Relaxed crystal structures

MgRhZn2 (I4/mmm), relaxed in r2SCAN:
{"group": "I4/mmm", "cell": {"a": 3.748, "c": 8.119}, "sites": [["Mg", "2a", 0, 0, 0], ["Rh", "2b", 0, 0, 0.5], ["Zn", "4d", 0, 0.5, 0.25]]}

Mg2Zn11 (Pm-3), relaxed in r2SCAN:
{"group": "Pm-3", "cell": {"a": 8.397}, "sites": [["Mg", "6f", 0.3018, 0, 0.5], ["Zn", "1b", 0.5, 0.5, 0.5], ["Zn", "6e", 0.2297, 0, 0], ["Zn", "6g", 0.161, 0.5, 0], ["Zn", "8i", 0.2184, 0.2184, 0.2184], ["Zn", "12k", 0.5, 0.2366, 0.342]]}

Mg2Zn11 (Pm-3), relaxed in PBEsol:
{"group": "Pm-3", "cell": {"a": 8.368}, "sites": [["Mg", "6f", 0.3016, 0, 0.5], ["Zn", "1b", 0.5, 0.5, 0.5], ["Zn", "6e", 0.2301, 0, 0], ["Zn", "6g", 0.1611, 0.5, 0], ["Zn", "8i", 0.2183, 0.2183, 0.2183], ["Zn", "12k", 0.5, 0.236, 0.3426]]}

MgPdAu4Zn4 (R-3m), relaxed in r2SCAN:
{"group": "R-3m", "cell": {"a": 4.44, "c": 27.395}, "sites": [["Mg", "3a", 0, 0, 0], ["Pd", "3b", 0, 0, 0.5], ["Au", "6c", 0, 0, 0.1035], ["Zn", "6c", 0, 0, 0.1994], ["Au", "6c", 0, 0, 0.2979], ["Zn", "6c", 0, 0, 0.4016]]}

MgCuAu4Zn4 (R-3m), relaxed in r2SCAN:
{"group": "R-3m", "cell": {"a": 4.434, "c": 27.149}, "sites": [["Mg", "3a", 0, 0, 0], ["Cu", "3b", 0, 0, 0.5], ["Au", "6c", 0, 0, 0.1057], ["Zn", "6c", 0, 0, 0.2009], ["Au", "6c", 0, 0, 0.2994], ["Zn", "6c", 0, 0, 0.4027]]}

MgMnAu5Zn3 (R3m), relaxed in r2SCAN:
{"group": "R3m", "cell": {"a": 4.504, "c": 27.511}, "sites": [["Mg", "3a", 0, 0, 0], ["Au", "3a", 0, 0, 0.1005], ["Zn", "3a", 0, 0, 0.1989], ["Au", "3a", 0, 0, 0.2974], ["Zn", "3a", 0, 0, 0.4005], ["Au", "3a", 0, 0, 0.5013], ["Zn", "3a", 0, 0, 0.6006], ["Au", "3a", 0, 0, 0.7005], ["Mn", "3a", 0, 0, 0.7994], ["Au", "3a", 0, 0, 0.899]]}

MgMnAu4Zn2 (R-3m), relaxed in r2SCAN:
{"group": "R-3m", "cell": {"a": 4.515, "c": 22.071}, "sites": [["Mg", "3a", 0, 0, 0], ["Mn", "3b", 0, 0, 0.5], ["Au", "6c", 0, 0, 0.1264], ["Zn", "6c", 0, 0, 0.2505], ["Au", "6c", 0, 0, 0.3762]]}

MgPdAg4Zn4 (R-3m), relaxed in r2SCAN:
{"group": "R-3m", "cell": {"a": 4.443, "c": 27.307}, "sites": [["Mg", "3a", 0, 0, 0], ["Pd", "3b", 0, 0, 0.5], ["Ag", "6c", 0, 0, 0.1019], ["Zn", "6c", 0, 0, 0.198], ["Ag", "6c", 0, 0, 0.2969], ["Zn", "6c", 0, 0, 0.4021]]}

MgMnAu5Zn3 (P63mc), relaxed in r2SCAN:
{"group": "P6_3mc", "cell": {"a": 4.43, "c": 19.725}, "sites": [["Mg", "2b", "1/3", "2/3", 0], ["Au", "2b", "1/3", "2/3", 0.5689], ["Zn", "2a", 0, 0, 0.1162], ["Au", "2b", "1/3", "2/3", 0.1466], ["Mn", "2b", "1/3", "2/3", 0.7071], ["Au", "2a", 0, 0, 0.2607], ["Zn", "2b", "1/3", "2/3", 0.2903], ["Au", "2b", "1/3", "2/3", 0.8504], ["Zn", "2a", 0, 0, 0.3984], ["Au", "2b", "1/3", "2/3", 0.4297]]}

MgMnAu5Zn3 (R3m), relaxed in r2SCAN:
{"group": "R3m", "cell": {"a": 4.402, "c": 30.596}, "sites": [["Mg", "3a", 0, 0, 0], ["Au", "3a", 0, 0, 0.0927], ["Au", "3a", 0, 0, 0.1822], ["Zn", "3a", 0, 0, 0.2697], ["Zn", "3a", 0, 0, 0.4063], ["Zn", "3a", 0, 0, 0.5334], ["Au", "3a", 0, 0, 0.623], ["Au", "3a", 0, 0, 0.7135], ["Mn", "3a", 0, 0, 0.8058], ["Au", "3a", 0, 0, 0.9021]]}
